Relaxed structures: Pnma SrZnO2(001) on P63/mmc BN(0001)

2 cells of SrZnO2(001) on 7 of BN(0001), with [1-10] along [5-4-10]; the film is strained by −0.7% and −1.0% in the plane and +0.4% along its normal. The learned potential PET-MAD placed the film on the substrate, for up to three pairs of terminations. DFT then relaxed up to 6 Å on each side of the interface, with the rest of the substrate held and the rest of the film rigid, and the same atoms of each slab alone.

The interface (42 B, 42 N, 32 O, 16 Sr and 16 Zn atoms), relaxed in r2SCAN+rVV10:
148
Lattice="-1.2511 6.5011 0 -5.0046 -4.3341 0 0 0 53.76" pbc="T T F"
B -4.988 -2.889 6.832
N -4.988 -1.444 6.832
N -2.486 -1.444 6.832
B -3.737 -0.722 6.832
B -1.234 -0.722 6.832
N -3.737 0.723 6.832
N -1.235 0.723 6.832
B -4.988 1.445 6.832
B -2.486 1.445 6.832
N -4.988 2.89 6.832
N -2.486 2.89 6.832
B -3.737 3.612 6.832
B -1.234 3.612 6.832
N -1.235 5.057 6.832
N -5.014 -2.898 10.155
B -5.014 -1.454 10.155
B -2.512 -1.454 10.155
N -3.763 -0.732 10.155
N -1.261 -0.731 10.155
B -3.763 0.713 10.155
B -1.261 0.713 10.155
N -5.014 1.436 10.155
N -2.512 1.436 10.155
B -5.014 2.88 10.155
B -2.512 2.88 10.155
N -3.763 3.603 10.155
N -1.261 3.603 10.155
B -1.261 5.047 10.155
B -5.005 -2.889 13.524
N -5.005 -1.445 13.524
N -2.502 -1.445 13.524
B -3.753 -0.722 13.524
B -1.251 -0.722 13.524
N -3.753 0.722 13.524
N -1.251 0.722 13.524
B -5.005 1.445 13.524
B -2.502 1.445 13.524
N -5.005 2.889 13.524
N -2.502 2.889 13.524
B -3.753 3.612 13.524
B -1.251 3.612 13.524
N -1.251 5.056 13.524
N -5.005 -2.889 16.759
B -5.005 -1.445 16.759
B -2.502 -1.445 16.759
N -3.753 -0.722 16.759
N -1.251 -0.722 16.759
B -3.753 0.722 16.759
B -1.251 0.722 16.759
N -5.005 1.445 16.759
N -2.502 1.445 16.759
B -5.005 2.889 16.759
B -2.502 2.889 16.759
N -3.753 3.612 16.759
N -1.251 3.612 16.759
B -1.251 5.056 16.759
N -5.028 -1.414 20.044
N -2.526 -1.414 20.048
B -1.274 -0.691 20.05
N -3.777 0.753 20.049
N -1.275 0.753 20.045
B -5.028 1.475 20.05
B -2.525 1.475 20.049
B -5.029 -2.857 20.052
B -3.778 -0.692 20.051
N -5.028 2.92 20.06
N -2.526 2.92 20.053
B -3.777 3.643 20.05
B -1.273 3.641 20.05
N -1.274 5.087 20.053
N -1.308 -0.661 23.158
N -2.565 1.523 23.239
B -2.571 -1.362 23.264
N -3.802 -0.65 23.314
B -3.8 0.772 23.287
B -1.307 0.788 23.271
B -2.558 2.962 23.31
B -1.323 5.112 23.282
N -5.073 -2.843 23.413
N -5.063 1.502 23.428
B -5.088 2.958 23.375
N -3.822 3.68 23.407
N -1.331 3.691 23.434
B -5.044 -1.374 23.8
O -4.983 -1.329 25.363
O -2.038 0.331 25.852
Zn -3.4 -0.847 26.306
Zn -0.678 1.508 26.317
Sr -3.694 2.236 26.327
Sr -1.546 4.81 26.309
O -4.676 -3.988 27.522
O -2.397 -2.011 27.521
O -4.265 0.288 27.769
O -1.686 2.523 27.775
Sr -1.996 0.276 28.918
Sr -4.494 -1.894 29.031
Zn -5.157 1.421 29.04
Zn -2.68 3.571 29.041
O -1.689 4.979 30.008
O -4.139 2.75 30.078
O -3.479 -0.537 30.927
O -0.976 1.63 30.927
Zn -4.935 -1.384 31.951
Zn -2.433 0.783 31.951
Sr -5.599 1.908 31.971
Sr -3.097 4.075 31.971
O -3.384 1.869 33.247
O -0.882 4.036 33.247
O -4.009 -2.463 33.392
O -1.507 -0.296 33.392
Sr -3.722 -0.258 34.667
Sr -1.22 1.909 34.667
Zn -4.31 2.95 34.688
Zn -1.807 5.117 34.688
O -5.353 1.626 35.712
O -2.851 3.793 35.712
O -4.778 -1.586 36.612
O -2.276 0.581 36.612
Zn -3.32 -0.744 37.634
Zn -0.817 1.423 37.634
Sr -3.901 2.465 37.657
Sr -1.399 4.632 37.657
O -4.866 -3.998 38.925
O -2.364 -1.831 38.925
O -4.24 0.333 39.082
O -1.738 2.5 39.082
Sr -4.526 -1.87 40.353
Sr -2.024 0.297 40.353
Zn -5.195 1.423 40.372
Zn -2.693 3.59 40.372
O -4.153 2.75 41.396
O -1.65 4.917 41.396
O -3.473 -0.559 42.273
O -0.971 1.608 42.273
Zn -4.979 -1.349 43.259
Zn -2.477 0.818 43.259
Sr -5.659 1.967 43.379
Sr -3.157 4.134 43.379
O -3.427 1.917 44.516
O -0.924 4.084 44.516
O -4.105 -2.36 44.818
O -1.603 -0.193 44.818
Sr -3.854 -0.118 45.894
Sr -1.352 2.05 45.894
Zn -4.384 3.024 46.133
Zn -1.882 5.192 46.133
O -5.334 1.591 46.859
O -2.831 3.758 46.859

The strained slab of Pnma SrZnO2(001) alone (32 O, 16 Sr and 16 Zn atoms), relaxed in r2SCAN+rVV10:
64
Lattice="-1.2511 6.5011 0 -5.0046 -4.3341 0 0 0 34.56" pbc="T T F"
O -4.873 -1.451 6.581
O -2.371 0.716 6.581
Zn -3.31 -0.728 7.304
Zn -0.807 1.439 7.304
Sr -3.839 2.41 7.55
Sr -1.337 4.577 7.55
O -4.84 -4.019 8.616
O -2.338 -1.852 8.616
O -4.266 0.376 8.928
O -1.764 2.542 8.928
Sr -4.535 -1.842 10.072
Sr -2.033 0.325 10.072
Zn -5.216 1.471 10.187
Zn -2.714 3.638 10.187
O -4.229 2.859 11.165
O -1.726 5.027 11.165
O -3.544 -0.457 12.045
O -1.042 1.71 12.045
Zn -5.001 -1.304 13.068
Zn -2.498 0.863 13.068
Sr -5.665 1.988 13.089
Sr -3.162 4.155 13.089
O -3.449 1.949 14.365
O -0.947 4.116 14.365
O -4.075 -2.383 14.51
O -1.572 -0.216 14.51
Sr -3.788 -0.178 15.785
Sr -1.285 1.989 15.785
Zn -4.375 3.03 15.806
Zn -1.873 5.197 15.806
O -5.418 1.706 16.83
O -2.916 3.873 16.83
O -4.843 -1.506 17.729
O -2.341 0.661 17.729
Zn -3.385 -0.664 18.752
Zn -0.883 1.503 18.752
Sr -3.967 2.545 18.774
Sr -1.465 4.712 18.774
O -4.932 -3.918 20.043
O -2.429 -1.751 20.043
O -4.306 0.413 20.2
O -1.804 2.58 20.2
Sr -4.592 -1.79 21.471
Sr -2.089 0.377 21.471
Zn -5.261 1.503 21.49
Zn -2.758 3.67 21.49
O -4.218 2.83 22.514
O -1.716 4.997 22.514
O -3.538 -0.478 23.391
O -1.036 1.688 23.391
Zn -5.044 -1.269 24.377
Zn -2.542 0.898 24.377
Sr -5.725 2.048 24.497
Sr -3.223 4.215 24.497
O -3.492 1.997 25.634
O -0.99 4.164 25.634
O -4.171 -2.28 25.936
O -1.668 -0.113 25.936
Sr -3.92 -0.038 27.011
Sr -1.418 2.13 27.011
Zn -4.45 3.105 27.25
Zn -1.948 5.272 27.25
O -5.399 1.671 27.977
O -2.897 3.838 27.977
